Relaxed point defects in Hf3MoC4 (R-3m)

Each is one defect in a periodic cell, named by the atoms that it adds and removes. Nearby atoms may have rearranged, and its site needn't be the most stable one. Unless it was free, the lattice is the bulk crystal's, which may come from another functional.

One interstitial H atom (C28HHf21Mo7), relaxed in r2SCAN with the lattice free:
57
Lattice="8.0974 2.797 0.0084 1.6071 8.4266 -0.0012 -6.4573 -7.4863 10.5319" pbc="T T T"
Hf 0.005 0.008 0.005
Hf 8.1 8.418 0.016
C 0.002 1.879 1.341
C 3.243 1.874 1.335
C 4.859 4.68 1.335
C 3.219 7.478 1.345
C 6.486 1.868 1.356
C 1.613 4.688 1.351
C 6.482 7.486 1.35
Hf 4.835 6.562 2.643
Hf 1.621 0.927 2.698
Hf 4.852 0.932 2.672
Hf -0.014 3.736 2.679
Hf 3.244 3.727 2.68
Hf 6.47 3.776 2.664
Hf 1.616 6.554 2.724
C 3.248 -0.03 3.981
C 1.641 2.778 4.004
C 4.87 2.842 4.022
C -0.077 5.604 4.031
C 6.471 5.632 4.027
C -0.035 0.017 4.057
C 3.236 5.603 4.054
H -1.002 -2.445 4.858
Mo 4.835 4.834 5.227
Mo 6.286 7.418 5.193
Mo 1.763 -0.897 5.3
Mo -1.752 -0.589 5.264
Mo 0.115 1.84 5.276
Mo 3.245 1.757 5.279
Mo 1.77 4.37 5.331
C -3.204 -1.852 6.442
C 0.05 -1.88 6.454
C 3.249 -1.858 6.544
C 1.638 0.918 6.505
C -1.613 0.97 6.502
C 0.067 3.727 6.46
C 3.25 3.711 6.513
Hf -1.58 -2.793 7.739
Hf 1.654 -2.801 7.845
Hf -3.242 0.026 7.848
Hf 0.035 -0.01 7.843
Hf 3.28 -0.016 7.849
Hf -1.588 2.825 7.801
Hf 1.649 2.778 7.886
C 0.023 -3.75 9.172
C -3.207 -3.732 9.167
C -1.593 -0.934 9.16
C 1.637 -0.941 9.173
C -3.224 1.879 9.181
C 0.019 1.869 9.175
C 3.264 1.865 9.183
Hf -4.827 -4.677 10.524
Hf -1.595 -4.678 10.509
Hf -3.218 -1.874 10.511
Hf 0.016 -1.875 10.503
Hf -1.608 0.941 10.508

One interstitial B atom (BC32Hf24Mo8), relaxed in r2SCAN with the lattice free:
65
Lattice="-12.9329 0 0 19.3993 5.6449 -0.0193 -38.7986 -9.372 -10.5187" pbc="T T T"
C -42.039 -7.505 -9.236
C -38.786 -7.505 -9.236
C -35.568 -7.514 -9.2
C -32.324 -7.514 -9.2
C -33.946 -4.682 -9.228
C -30.727 -4.673 -9.218
C -27.479 -4.691 -9.236
C -24.232 -4.673 -9.218
Hf -21.013 -2.745 -7.998
Hf -35.566 -5.626 -7.884
Hf -32.326 -5.626 -7.884
Hf -29.104 -5.621 -7.903
Hf -25.855 -5.621 -7.903
Hf -24.227 -2.789 -7.912
Hf -17.799 -2.789 -7.912
Hf -27.479 -2.838 -7.822
C -17.765 -0.914 -6.606
C -11.328 -0.914 -6.606
C -8.08 -0.853 -6.591
C -29.146 -3.768 -6.514
C -25.812 -3.768 -6.514
C -14.547 -1.03 -6.533
C -22.442 -3.732 -6.433
C -19.584 -3.732 -6.433
B -21.013 -3.223 -5.7
Mo -30.594 -4.718 -5.331
Mo -24.365 -4.718 -5.331
Mo -16.356 -1.869 -5.291
Mo -12.737 -1.869 -5.291
Mo -19.269 -1.655 -5.309
Mo -9.825 -1.655 -5.309
Mo -8.08 0.801 -5.265
Mo -14.547 0.398 -5.179
C -21.013 -2.829 -4.187
C -14.547 -2.859 -4.118
C -24.218 -2.827 -4.082
C -17.808 -2.827 -4.082
C -12.928 -0.088 -4.049
C -3.232 -0.088 -4.049
C -9.711 0.025 -4.043
C -6.449 0.025 -4.043
Hf -6.468 1.86 -2.756
Hf -3.24 1.861 -2.78
Hf 0.013 1.861 -2.78
Hf 3.24 1.86 -2.756
Hf -17.787 -0.95 -2.716
Hf -14.547 -1.039 -2.671
Hf -11.306 -0.95 -2.716
Hf -8.08 -0.942 -2.727
C -8.08 0.921 -1.394
C -4.842 0.932 -1.402
C -1.614 0.914 -1.414
C 1.614 0.932 -1.402
C -0.006 3.734 -1.421
C 3.228 3.736 -1.397
C 6.477 3.736 -1.397
C 9.711 3.734 -1.421
Hf -12.931 -0.019 -0.06
Hf -3.229 -0.019 -0.06
Hf -1.614 2.815 -0.095
Hf 1.626 2.8 -0.071
Hf 8.079 2.8 -0.071
Hf -9.693 -0.016 -0.034
Hf -6.468 -0.016 -0.034
Hf 4.853 2.786 -0.028

One interstitial N atom (C32Hf24Mo8N), relaxed in r2SCAN with the lattice free:
65
Lattice="13.0264 0.0064 0.0513 19.5368 -5.6232 0.0715 39.0324 -9.3793 -10.3985" pbc="T T T"
Hf 42.304 -9.377 -10.368
Hf 48.807 -9.372 -10.355
Hf 50.444 -12.191 -10.325
Hf 53.682 -12.192 -10.289
Hf 56.949 -12.181 -10.289
Hf 60.211 -12.176 -10.278
Hf 45.546 -9.374 -10.349
Hf 52.057 -9.384 -10.295
C 52.069 -13.12 -8.973
C 55.314 -13.12 -8.967
C 61.825 -13.113 -8.964
C 43.925 -10.33 -9.017
C 47.174 -10.316 -9.003
C 50.435 -10.309 -8.97
C 58.575 -13.131 -8.938
C 53.682 -10.316 -8.95
Hf 48.804 -11.248 -7.692
Hf 55.315 -11.231 -7.654
Hf 43.905 -8.452 -7.689
Hf 47.165 -8.463 -7.682
Hf 37.383 -8.425 -7.695
Hf 40.663 -8.444 -7.7
Hf 45.534 -11.277 -7.609
Hf 52.045 -11.266 -7.503
C 42.34 -9.358 -6.407
C 27.649 -6.58 -6.362
C 30.76 -6.629 -6.436
C 45.556 -9.415 -6.339
C 39.041 -9.344 -6.297
C 48.788 -9.343 -6.343
C 34.181 -6.564 -6.313
C 37.393 -6.57 -6.305
Mo 42.275 -7.499 -5.217
Mo 35.687 -7.328 -5.176
Mo 43.867 -10.234 -5.084
Mo 40.976 -10.149 -5.099
Mo 50.236 -10.072 -5.055
Mo 32.597 -7.845 -5.109
Mo 39.123 -7.695 -5.073
Mo 27.795 -4.746 -5.139
C 32.064 -5.905 -4.631
C 26.051 -5.63 -3.951
C 34.159 -8.453 -3.875
C 37.446 -8.436 -3.864
C 40.701 -8.43 -3.858
C 22.803 -5.608 -3.915
C 29.277 -5.606 -3.907
C 43.977 -8.496 -3.846
N 32.898 -5.41 -3.744
Hf 24.448 -6.554 -2.616
Hf 30.893 -6.58 -2.593
Hf 27.679 -6.548 -2.582
Hf 26.07 -3.77 -2.552
Hf 16.287 -3.726 -2.6
Hf 22.823 -3.732 -2.581
Hf 34.241 -6.576 -2.457
Hf 19.56 -3.709 -2.484
C 17.925 -4.696 -1.276
C 9.791 -1.857 -1.319
C 13.031 -1.863 -1.287
C 16.298 -1.868 -1.259
C 21.174 -4.686 -1.232
C 24.431 -4.682 -1.229
C 27.689 -4.688 -1.221
C 19.55 -1.851 -1.249

One interstitial O atom (C32Hf24Mo8O), relaxed in r2SCAN with the lattice free:
65
Lattice="-12.9626 0 0 19.4439 5.6691 0.0063 -38.8879 -9.4603 -10.5501" pbc="T T T"
Hf -40.506 -6.614 -10.523
C -42.125 -7.553 -9.226
C -38.887 -7.553 -9.226
C -35.637 -7.556 -9.197
C -32.412 -7.556 -9.197
C -34.024 -4.736 -9.236
C -30.796 -4.725 -9.207
C -27.543 -4.73 -9.183
C -24.29 -4.725 -9.207
Hf -35.701 -5.672 -7.953
Hf -32.348 -5.672 -7.953
Hf -27.543 -2.936 -7.877
Hf -24.273 -2.843 -7.929
Hf -21.062 -2.816 -7.87
Hf -17.851 -2.843 -7.929
Hf -29.172 -5.676 -7.795
Hf -25.915 -5.676 -7.795
O -34.024 -5.855 -6.598
C -29.232 -3.801 -6.528
C -25.854 -3.801 -6.528
C -22.657 -3.72 -6.546
C -19.466 -3.72 -6.546
C -17.806 -0.978 -6.512
C -11.355 -0.978 -6.512
C -8.099 -0.945 -6.49
C -14.581 -1.455 -6.091
Mo -16.452 -2.08 -5.38
Mo -12.709 -2.08 -5.38
Mo -30.99 -4.616 -5.278
Mo -24.096 -4.616 -5.278
Mo -21.062 -4.309 -5.202
Mo -22.644 -1.925 -5.241
Mo -19.479 -1.925 -5.241
Mo -8.099 0.948 -5.129
C -9.703 0.035 -4.084
C -6.495 0.035 -4.084
C -12.972 0.061 -4.105
C -3.226 0.061 -4.105
C -14.581 -2.968 -4.042
C -24.251 -2.84 -4.015
C -17.873 -2.84 -4.015
C -21.062 -2.724 -3.925
Hf -14.581 -0.937 -2.858
Hf -11.339 -0.922 -2.731
Hf -8.099 -0.932 -2.672
Hf -4.86 -0.922 -2.731
Hf -6.466 1.896 -2.687
Hf -3.221 1.929 -2.655
Hf -0.015 1.929 -2.655
Hf 3.23 1.896 -2.687
C -1.618 0.949 -1.361
C -4.856 0.952 -1.369
C 1.62 0.952 -1.369
C 3.242 3.791 -1.395
C 6.484 3.791 -1.395
C -8.099 0.972 -1.346
C 0.015 3.812 -1.337
C 9.712 3.812 -1.337
Hf -3.225 0.007 -0.056
Hf -0.011 0.007 -0.056
Hf -9.718 0.007 -0.025
Hf -6.48 0.007 -0.025
Hf 1.613 2.848 -0.027
Hf 8.114 2.848 -0.027
Hf 4.863 2.856 -0.029

One interstitial Cl atom (C32ClHf24Mo8), relaxed in r2SCAN with the lattice free:
65
Lattice="13.1046 0.0435 0.0458 19.638 -5.6031 0.0903 39.2452 -9.2764 -10.4135" pbc="T T T"
Hf 42.51 -9.313 -10.354
Hf 50.692 -12.106 -10.35
Hf 53.951 -12.109 -10.292
Hf 57.238 -12.116 -10.26
Hf 60.524 -12.089 -10.264
Hf 45.789 -9.301 -10.316
Hf 49.061 -9.312 -10.309
Hf 52.335 -9.299 -10.303
C 52.316 -13.051 -9.003
C 62.14 -13.042 -8.952
C 44.136 -10.268 -8.988
C 47.413 -10.245 -8.993
C 50.694 -10.2 -8.979
C 53.976 -10.218 -8.966
C 55.604 -13.037 -8.916
C 58.873 -13.034 -8.901
Hf 45.771 -11.177 -7.669
Hf 49.028 -11.182 -7.658
Hf 52.32 -11.18 -7.679
Hf 40.897 -8.367 -7.711
Hf 47.385 -8.361 -7.718
Hf 44.137 -8.294 -7.745
Hf 55.584 -11.133 -7.614
Hf 37.589 -8.436 -7.643
C 31.039 -6.564 -6.46
C 27.84 -6.527 -6.428
C 34.238 -6.473 -6.408
C 39.235 -9.334 -6.303
C 42.538 -9.302 -6.287
C 49.047 -9.33 -6.27
C 45.759 -9.222 -6.331
C 37.721 -6.334 -6.161
Mo 44.258 -9.805 -5.223
Mo 35.389 -7.658 -5.245
Mo 29.421 -7.421 -5.152
Mo 31.072 -5.013 -5.189
Mo 20.911 -4.669 -5.194
Mo 32.65 -7.328 -5.143
Mo 39.665 -7.343 -5.108
C 36.828 -6.147 -5.139
Mo 27.97 -4.805 -5.054
Cl 37.604 -8.438 -3.978
C 36.098 -5.799 -4.02
C 26.251 -5.635 -3.915
C 34.256 -8.516 -3.837
C 40.933 -8.435 -3.829
C 44.187 -8.343 -3.821
C 29.449 -5.615 -3.837
C 32.706 -5.58 -3.809
Hf 22.906 -3.704 -2.586
Hf 26.189 -3.744 -2.561
Hf 27.83 -6.61 -2.495
Hf 34.356 -6.597 -2.495
Hf 31.095 -6.546 -2.53
Hf 24.604 -6.481 -2.392
Hf 16.255 -3.856 -2.434
Hf 19.732 -3.841 -2.447
C 9.81 -1.932 -1.272
C 13.097 -1.9 -1.262
C 16.376 -1.887 -1.28
C 17.988 -4.696 -1.215
C 21.288 -4.725 -1.242
C 24.534 -4.688 -1.231
C 27.815 -4.691 -1.18
C 19.634 -1.883 -1.247
